Relaxed crystal structures

CdGaSbTe (R3m), relaxed in HSE06:
{"group": "R3m", "cell": {"a": 4.449, "c": 22.334}, "sites": [["Cd", "3a", 0, 0, 0], ["Ga", "3a", 0, 0, 0.4949], ["Sb", "3a", 0, 0, 0.1253], ["Te", "3a", 0, 0, 0.6148]]}
